Relaxed surfaces of BaNiO3 (P63/mmc)

Miller indices refer to the conventional cell with roughly a = 5.6 Å, c = 4.8 Å. A slab's termination, or an adsorbate's site, needn't be the most stable one. Unless it was free, the lattice is the bulk crystal's, which may come from another functional.

A (11-22) slab (12 Ba, 12 Ni and 36 O atoms), relaxed in r2SCAN+U with the first 30 atoms held:
60
Lattice="7.4005 0 0 0 9.7867 0 0 0 27.7677" pbc="T T F"
O 5.679 0.719 11.549
O 1.978 4.175 11.549
Ni 0 0 11.657
Ni 3.7 4.893 11.657
O 5.422 5.612 11.766
O 1.722 9.068 11.766
O 0.772 1.437 12.57
O 4.472 3.456 12.57
Ba 0.772 6.524 12.57
Ba 4.472 8.156 12.57
O 3.522 5.612 13.373
O 7.222 9.068 13.373
Ni 1.543 0 13.482
Ni 5.243 4.893 13.482
O 3.265 0.719 13.59
O 6.965 4.175 13.59
Ba 6.015 1.631 14.394
Ba 2.315 3.262 14.394
O 6.015 6.33 14.394
O 2.315 8.35 14.394
O 1.365 0.719 15.198
O 5.065 4.175 15.198
Ni 3.086 0 15.306
Ni 6.787 4.893 15.306
O 1.108 5.612 15.415
O 4.808 9.068 15.415
O 3.858 1.437 16.219
O 0.158 3.456 16.219
Ba 3.858 6.524 16.219
Ba 0.158 8.156 16.219
O 3.399 8.258 7.359
Ni 4.405 9.453 8.007
O 6.131 8.916 8.188
O 5.045 1.244 8.807
Ba 1.447 8.122 9.129
Ba 5.282 6.463 9.186
O 0.463 5.556 9.577
O 4.152 8.969 9.744
Ni 2.108 4.926 9.826
Ni 5.894 9.753 9.82
O 3.832 4.196 9.911
O 0.199 0.704 9.955
O 3.009 6.416 10.716
O 6.659 8.315 10.791
Ba 3.174 1.666 10.904
Ba 6.767 3.246 10.91
O 6.62 5.65 16.976
O 2.959 9.124 17.049
O 2.627 4.148 17.095
Ni 0.934 4.914 17.133
Ni 4.652 0.099 17.171
O 6.406 0.553 17.607
Ba 1.755 1.754 17.99
O 1.772 6.27 17.994
O 5.948 9.111 18.22
Ba 5.658 3.691 18.512
O 4.178 5.619 18.715
O 0.849 4.118 18.805
Ni 2.664 4.751 18.769
O 3.306 3.195 19.401

A (11-22) slab (12 Ba, 12 Ni and 36 O atoms), relaxed in r2SCAN+U with the first 30 atoms held:
60
Lattice="7.4005 0 0 0 9.7867 0 0 0 27.7677" pbc="T T F"
O 5.679 0.719 11.549
O 1.978 4.175 11.549
Ni 0 0 11.657
Ni 3.7 4.893 11.657
O 5.422 5.612 11.766
O 1.722 9.068 11.766
O 0.772 1.437 12.57
O 4.472 3.456 12.57
Ba 0.772 6.524 12.57
Ba 4.472 8.156 12.57
O 3.522 5.612 13.373
O 7.222 9.068 13.373
Ni 1.543 0 13.482
Ni 5.243 4.893 13.482
O 3.265 0.719 13.59
O 6.965 4.175 13.59
Ba 6.015 1.631 14.394
Ba 2.315 3.262 14.394
O 6.015 6.33 14.394
O 2.315 8.35 14.394
O 1.365 0.719 15.198
O 5.065 4.175 15.198
Ni 3.086 0 15.306
Ni 6.787 4.893 15.306
O 1.108 5.612 15.415
O 4.808 9.068 15.415
O 3.858 1.437 16.219
O 0.158 3.456 16.219
Ba 3.858 6.524 16.219
Ba 0.158 8.156 16.219
O 3.461 8.155 7.406
Ni 4.401 9.429 8.024
O 6.14 8.901 8.196
O 5.037 1.236 8.804
Ba 1.436 8.133 9.119
Ba 5.26 6.472 9.162
O 0.47 5.552 9.564
Ni 2.109 4.93 9.827
O 4.151 8.977 9.771
Ni 5.894 9.751 9.82
O 3.83 4.196 9.912
O 0.203 0.706 9.956
O 2.994 6.403 10.714
O 6.663 8.313 10.795
Ba 3.172 1.657 10.901
Ba 6.757 3.239 10.905
O 6.62 5.649 16.977
O 2.957 9.123 17.049
O 2.628 4.148 17.097
Ni 0.934 4.913 17.133
Ni 4.651 0.099 17.173
O 6.402 0.56 17.61
Ba 1.752 1.751 17.985
O 1.77 6.269 17.996
O 5.952 9.112 18.221
Ba 5.655 3.682 18.502
O 4.177 5.617 18.716
O 0.848 4.117 18.805
Ni 2.663 4.75 18.771
O 3.305 3.199 19.406

A (30-31) slab (14 Ba, 14 Ni and 42 O atoms), relaxed in r2SCAN+U with the first 29 atoms held:
70
Lattice="5.6504 0 0 2.8252 15.1497 0 0 0 27.3777" pbc="T T F"
O 5.65 0.667 11.576
O 1.245 3.16 11.667
O 4.406 3.16 11.667
Ba 2.825 0.604 11.759
Ni 5.65 6.785 12.145
Ba 2.825 12.965 12.531
O 4.406 10.409 12.623
O 6.895 10.409 12.623
O 5.65 12.903 12.715
Ni 5.65 9.046 12.917
O 5.65 5.19 13.119
O 4.406 7.683 13.211
O 6.895 7.683 13.211
Ba 2.825 5.127 13.303
Ni 5.65 11.308 13.689
Ba 5.65 2.339 14.075
O 4.406 14.932 14.167
O 6.895 14.932 14.167
O 2.825 2.276 14.258
Ni 5.65 13.569 14.461
O 5.65 9.713 14.663
Ba 2.825 9.65 14.847
O 4.406 12.206 14.755
O 6.895 12.206 14.755
Ni 2.825 0.681 15.233
Ba 5.65 6.862 15.618
O 1.581 4.305 15.71
O 4.07 4.305 15.71
O 2.825 6.799 15.802
O 2.734 14.367 8.112
Ba 5.664 14.626 8.087
O 6.755 12.266 8.176
Ni 2.533 12.774 9.105
O 1.265 1.322 9.531
O 4.394 1.337 9.541
O 5.654 3.846 9.637
Ba 2.83 3.922 9.672
Ni 2.84 15.111 9.807
O 2.74 11.217 10.016
O 4.055 13.682 10.062
O 7.201 13.811 10.191
Ba 5.58 11.381 10.305
Ni 5.653 2.246 10.573
O 1.264 5.883 11.096
O 4.389 5.881 11.096
Ba 2.797 8.594 11.116
O 5.645 8.415 11.181
Ni 5.652 4.532 11.354
Ni 2.825 2.935 16.02
O 5.65 14.202 16.192
O 1.558 1.592 16.282
O 4.092 1.592 16.282
Ba 2.825 14.337 16.392
Ni 2.825 5.213 16.8
Ba 5.652 11.343 17.099
O 4.087 8.88 17.245
O 7.213 8.88 17.244
O 2.827 11.504 17.42
Ni 2.824 7.484 17.548
Ba 5.65 3.538 17.734
O 2.825 3.622 17.738
O 1.565 6.142 17.834
O 4.084 6.142 17.835
Ni 2.825 9.765 18.326
O 2.817 13.665 18.986
Ni 2.825 12.015 19.156
O 2.823 8.192 19.254
Ba 5.648 8.209 19.315
O 4.039 10.649 19.387
O 7.261 10.651 19.386
